Relaxed structures: Fm-3m Rb2O(111) on Pnma Sb2Se3(101)

7 cells of Rb2O(111) on 2 of Sb2Se3(101), with [1-21] along [010]; the film is strained by +0.7% and −2.8% in the plane and +1.8% along its normal. The learned potential PET-MAD placed the film on the substrate, for up to three pairs of terminations. DFT then relaxed up to 6 Å on each side of the interface, with the rest of the substrate held and the rest of the film rigid, and the same atoms of each slab alone.

The interface (35 O, 70 Rb, 48 Sb and 72 Se atoms), relaxed in r2SCAN+rVV10:
225
Lattice="-7.983 0 0 -3.9915 -16.7098 0 0 0 60.48" pbc="T T F"
Se -4.987 -1.795 7.209
Se -0.995 -1.795 7.209
Se -6.984 -4.919 8.467
Se -2.993 -4.919 8.467
Se -6.995 -8.426 8.905
Se -3.003 -8.426 8.905
Sb -6.981 -2.295 8.866
Sb -2.99 -2.295 8.866
Sb -8.991 -10.117 9.366
Sb -5 -10.117 9.366
Se -10.979 -12.593 10.33
Se -6.988 -12.593 10.33
Sb -8.98 -5.675 10.294
Sb -4.989 -5.675 10.294
Sb -8.988 -14.713 10.944
Sb -4.996 -14.713 10.944
Se -4.987 -3.3 11.304
Se -0.995 -3.3 11.304
Se -10.979 -16.526 11.669
Se -6.988 -16.526 11.669
Se -8.987 -9.746 11.963
Se -4.996 -9.746 11.963
Se -6.982 -6.314 12.478
Se -2.99 -6.314 12.478
Sb -6.996 -11.61 12.709
Sb -3.004 -11.61 12.709
Se -8.981 -13.74 13.339
Se -4.989 -13.74 13.339
Sb -6.985 -3.865 13.355
Sb -2.994 -3.865 13.355
Sb -10.977 -16.084 14.319
Sb -6.985 -16.084 14.319
Se -4.989 -1.162 14.482
Se -0.998 -1.162 14.482
Sb -8.981 -7.212 14.82
Sb -4.989 -7.212 14.82
Se -8.981 -4.567 15.197
Se -4.989 -4.567 15.197
Se -8.981 -10.399 15.392
Se -4.989 -10.399 15.392
Se -6.985 -7.321 16.613
Se -2.994 -7.321 16.613
Se -10.977 -13.154 16.807
Se -6.985 -13.154 16.807
Sb -6.985 -10.508 17.184
Sb -2.994 -10.508 17.184
Se -10.977 -16.558 17.522
Se -6.985 -16.558 17.522
Sb -4.989 -1.637 17.685
Sb -0.998 -1.637 17.685
Sb -8.981 -13.855 18.649
Sb -4.989 -13.855 18.649
Se -6.985 -3.981 18.665
Se -2.994 -3.981 18.665
Sb -8.981 -6.113 19.281
Sb -4.989 -6.113 19.281
Se -8.981 -11.417 19.556
Se -4.989 -11.417 19.556
Se -6.985 -7.933 20.038
Se -2.994 -7.933 20.038
Se -4.989 -1.18 20.318
Se -0.998 -1.18 20.318
Se -10.977 -14.406 20.799
Se -6.985 -14.406 20.799
Sb -6.985 -3 21.075
Sb -2.994 -3 21.075
Sb -6.985 -11.968 21.706
Sb -2.994 -11.968 21.706
Se -8.981 -5.132 21.691
Se -4.989 -5.132 21.691
Sb -6.985 -7.476 22.671
Sb -2.994 -7.476 22.671
Se -8.981 -9.264 22.834
Se -4.989 -9.264 22.834
Sb -8.981 -15.315 23.171
Sb -4.989 -15.315 23.171
Se -8.981 -12.669 23.548
Se -4.989 -12.669 23.548
Se -4.989 -1.792 23.743
Se -0.998 -1.792 23.743
Se -10.977 -15.424 24.964
Se -6.985 -15.424 24.964
Se -6.985 -4.546 25.158
Se -2.994 -4.546 25.158
Sb -6.985 -1.9 25.535
Sb -2.994 -1.9 25.535
Se -6.985 -7.951 25.873
Se -2.994 -7.951 25.873
Sb -8.981 -9.739 26.036
Sb -4.989 -9.739 26.036
Sb -8.981 -5.248 27
Sb -4.989 -5.248 27
Se -7.007 -12.272 27.102
Se -3.008 -12.253 27.102
Sb -5.009 -14.356 27.703
Sb -9.002 -14.296 27.677
Se -0.981 -2.851 28.031
Se -4.986 -2.854 28.054
Se -11.01 -16.198 28.531
Se -7.004 -16.194 28.507
Se -8.992 -9.432 28.731
Se -5.009 -9.434 28.726
Se -6.979 -5.874 29.026
Se -2.979 -5.89 29.039
Sb -7.004 -11.278 29.522
Sb -3.012 -11.231 29.507
Sb -6.939 -3.478 30.042
Se -8.999 -13.332 30.164
Se -5.011 -13.344 30.171
Sb -2.935 -3.556 30.198
Sb -11.004 -15.726 31.103
Sb -7.044 -15.704 31.075
Sb -5.006 -7.058 31.088
Sb -8.963 -7.049 31.08
Se -5.022 -0.767 31.538
Se -1.046 -0.706 31.637
Se -4.967 -4.49 31.857
Se -8.985 -4.511 31.953
Se -2.976 -8.036 32.571
Se -6.988 -7.849 32.721
Rb -9.245 -10.874 34.589
Rb -5.167 -14.595 34.688
Rb -1.176 -2.317 34.924
Rb -8.976 -16.609 35.025
Rb -9.179 -6.601 35.137
Rb -5.015 -9.179 35.152
Rb -5.136 -4.602 35.203
O -11.621 -16.385 36.216
O -7.503 -14.339 36.209
O -3.567 -11.428 36.222
O -7.693 -9.341 36.324
O -7.774 -4.462 36.398
O -3.721 -2.165 36.356
O -3.769 -6.814 36.488
Rb -10.242 -13.876 36.725
Rb -6.343 -11.833 36.82
Rb -6.442 -2.091 37.141
Rb -6.281 -16.577 37.212
Rb -6.473 -6.93 37.219
Rb -2.345 -9.163 37.281
Rb -2.446 -4.448 37.326
Rb -11.562 -16.305 39.077
Rb -7.667 -14.069 39.074
Rb -3.679 -11.697 39.069
Rb -7.598 -9.405 39.129
Rb -3.696 -6.879 39.228
Rb -7.644 -4.484 39.188
Rb -3.712 -2.084 39.195
O -6.309 -16.437 40.184
O -10.301 -14.05 40.184
O -6.309 -11.662 40.184
O -2.318 -9.275 40.184
O -6.309 -6.888 40.184
O -2.318 -4.501 40.184
O -6.309 -2.114 40.184
Rb -8.973 -16.436 41.167
Rb -4.982 -14.049 41.167
Rb -8.973 -11.662 41.167
Rb -4.982 -9.275 41.167
Rb -8.973 -6.888 41.167
Rb -4.982 -4.501 41.167
Rb -0.99 -2.114 41.167
Rb -6.306 -16.435 43.133
Rb -10.297 -14.048 43.133
Rb -6.306 -11.661 43.133
Rb -2.314 -9.274 43.133
Rb -6.306 -6.887 43.133
Rb -2.314 -4.5 43.133
Rb -6.306 -2.112 43.133
O -8.97 -16.437 44.124
O -4.979 -14.05 44.124
O -8.97 -11.662 44.124
O -4.979 -9.275 44.124
O -8.97 -6.888 44.124
O -4.979 -4.501 44.124
O -0.988 -2.114 44.124
Rb -11.634 -16.436 45.108
Rb -7.643 -14.049 45.108
Rb -3.651 -11.662 45.108
Rb -7.643 -9.275 45.108
Rb -3.651 -6.888 45.108
Rb -7.643 -4.501 45.108
Rb -3.651 -2.114 45.108
Rb -8.967 -16.435 47.074
Rb -4.975 -14.048 47.074
Rb -8.967 -11.661 47.074
Rb -4.975 -9.274 47.074
Rb -8.967 -6.887 47.074
Rb -4.975 -4.5 47.074
Rb -0.984 -2.112 47.074
O -11.631 -16.437 48.065
O -7.64 -14.05 48.065
O -3.649 -11.662 48.065
O -7.64 -9.275 48.065
O -3.649 -6.888 48.065
O -7.64 -4.501 48.065
O -3.648 -2.114 48.065
Rb -6.291 -16.436 49.067
Rb -10.282 -14.049 49.067
Rb -6.291 -11.662 49.067
Rb -2.299 -9.275 49.067
Rb -6.291 -6.888 49.067
Rb -2.299 -4.501 49.067
Rb -6.291 -2.114 49.067
Rb -11.563 -16.434 51.056
Rb -7.571 -14.047 51.056
Rb -3.58 -11.66 51.056
Rb -7.571 -9.273 51.056
Rb -3.58 -6.886 51.056
Rb -7.571 -4.499 51.056
Rb -3.58 -2.112 51.056
O -6.265 -16.433 52.019
O -10.257 -14.046 52.019
O -6.265 -11.658 52.019
O -2.274 -9.271 52.019
O -6.265 -6.884 52.019
O -2.274 -4.497 52.019
O -6.265 -2.11 52.019
Rb -8.873 -16.441 53.212
Rb -4.881 -14.054 53.212
Rb -8.873 -11.667 53.212
Rb -4.881 -9.28 53.212
Rb -8.873 -6.893 53.212
Rb -4.881 -4.506 53.212
Rb -0.89 -2.119 53.212

The strained slab of Fm-3m Rb2O(111) alone (35 O and 70 Rb atoms), relaxed in r2SCAN+rVV10:
105
Lattice="-7.983 0 0 -3.9915 -16.7098 0 0 0 32" pbc="T T F"
Rb -9.053 -16.446 7.01
Rb -5.062 -14.059 7.01
Rb -9.053 -11.672 7.01
Rb -5.062 -9.285 7.01
Rb -9.053 -6.897 7.01
Rb -5.062 -4.51 7.01
Rb -1.07 -2.123 7.01
O -11.676 -16.446 8.125
O -7.685 -14.059 8.125
O -3.693 -11.672 8.125
O -7.684 -9.285 8.125
O -3.693 -6.898 8.125
O -7.684 -4.511 8.125
O -3.693 -2.124 8.125
Rb -6.36 -16.446 9.097
Rb -10.352 -14.059 9.097
Rb -6.36 -11.672 9.097
Rb -2.369 -9.284 9.097
Rb -6.36 -6.897 9.097
Rb -2.369 -4.51 9.097
Rb -6.36 -2.123 9.097
Rb -11.633 -16.444 11.069
Rb -7.641 -14.057 11.069
Rb -3.65 -11.67 11.069
Rb -7.641 -9.283 11.069
Rb -3.65 -6.896 11.069
Rb -7.641 -4.509 11.069
Rb -3.65 -2.122 11.069
O -6.297 -16.444 12.059
O -10.288 -14.056 12.059
O -6.297 -11.669 12.059
O -2.305 -9.282 12.059
O -6.297 -6.895 12.059
O -2.305 -4.508 12.059
O -6.297 -2.121 12.059
Rb -8.96 -16.443 13.042
Rb -4.969 -14.056 13.042
Rb -8.96 -11.669 13.042
Rb -4.969 -9.282 13.042
Rb -8.96 -6.895 13.042
Rb -4.969 -4.508 13.042
Rb -0.977 -2.12 13.042
Rb -6.293 -16.442 15.009
Rb -10.284 -14.055 15.009
Rb -6.293 -11.668 15.009
Rb -2.301 -9.281 15.009
Rb -6.293 -6.894 15.009
Rb -2.301 -4.506 15.009
Rb -6.293 -2.119 15.009
O -8.957 -16.444 16
O -4.966 -14.056 16
O -8.957 -11.669 16
O -4.966 -9.282 16
O -8.957 -6.895 16
O -4.966 -4.508 16
O -0.975 -2.121 16
Rb -11.621 -16.443 16.983
Rb -7.63 -14.056 16.983
Rb -3.638 -11.669 16.983
Rb -7.63 -9.282 16.983
Rb -3.638 -6.895 16.983
Rb -7.63 -4.508 16.983
Rb -3.638 -2.12 16.983
Rb -8.954 -16.442 18.949
Rb -4.962 -14.055 18.949
Rb -8.954 -11.668 18.949
Rb -4.962 -9.281 18.949
Rb -8.954 -6.894 18.949
Rb -4.962 -4.506 18.949
Rb -0.971 -2.119 18.949
O -11.619 -16.444 19.941
O -7.627 -14.056 19.941
O -3.636 -11.669 19.941
O -7.627 -9.282 19.941
O -3.636 -6.895 19.941
O -7.627 -4.508 19.941
O -3.636 -2.121 19.941
Rb -6.278 -16.443 20.942
Rb -10.269 -14.056 20.942
Rb -6.278 -11.669 20.942
Rb -2.286 -9.282 20.942
Rb -6.278 -6.895 20.942
Rb -2.286 -4.508 20.942
Rb -6.278 -2.12 20.942
Rb -11.55 -16.441 22.931
Rb -7.559 -14.054 22.931
Rb -3.567 -11.667 22.931
Rb -7.559 -9.28 22.931
Rb -3.567 -6.893 22.931
Rb -7.559 -4.506 22.931
Rb -3.567 -2.119 22.931
O -6.252 -16.44 23.894
O -10.244 -14.052 23.894
O -6.252 -11.665 23.894
O -2.261 -9.278 23.894
O -6.252 -6.891 23.894
O -2.261 -4.504 23.894
O -6.252 -2.117 23.894
Rb -8.86 -16.448 25.087
Rb -4.868 -14.061 25.087
Rb -8.86 -11.674 25.087
Rb -4.868 -9.287 25.087
Rb -8.86 -6.9 25.087
Rb -4.868 -4.513 25.087
Rb -0.877 -2.126 25.087
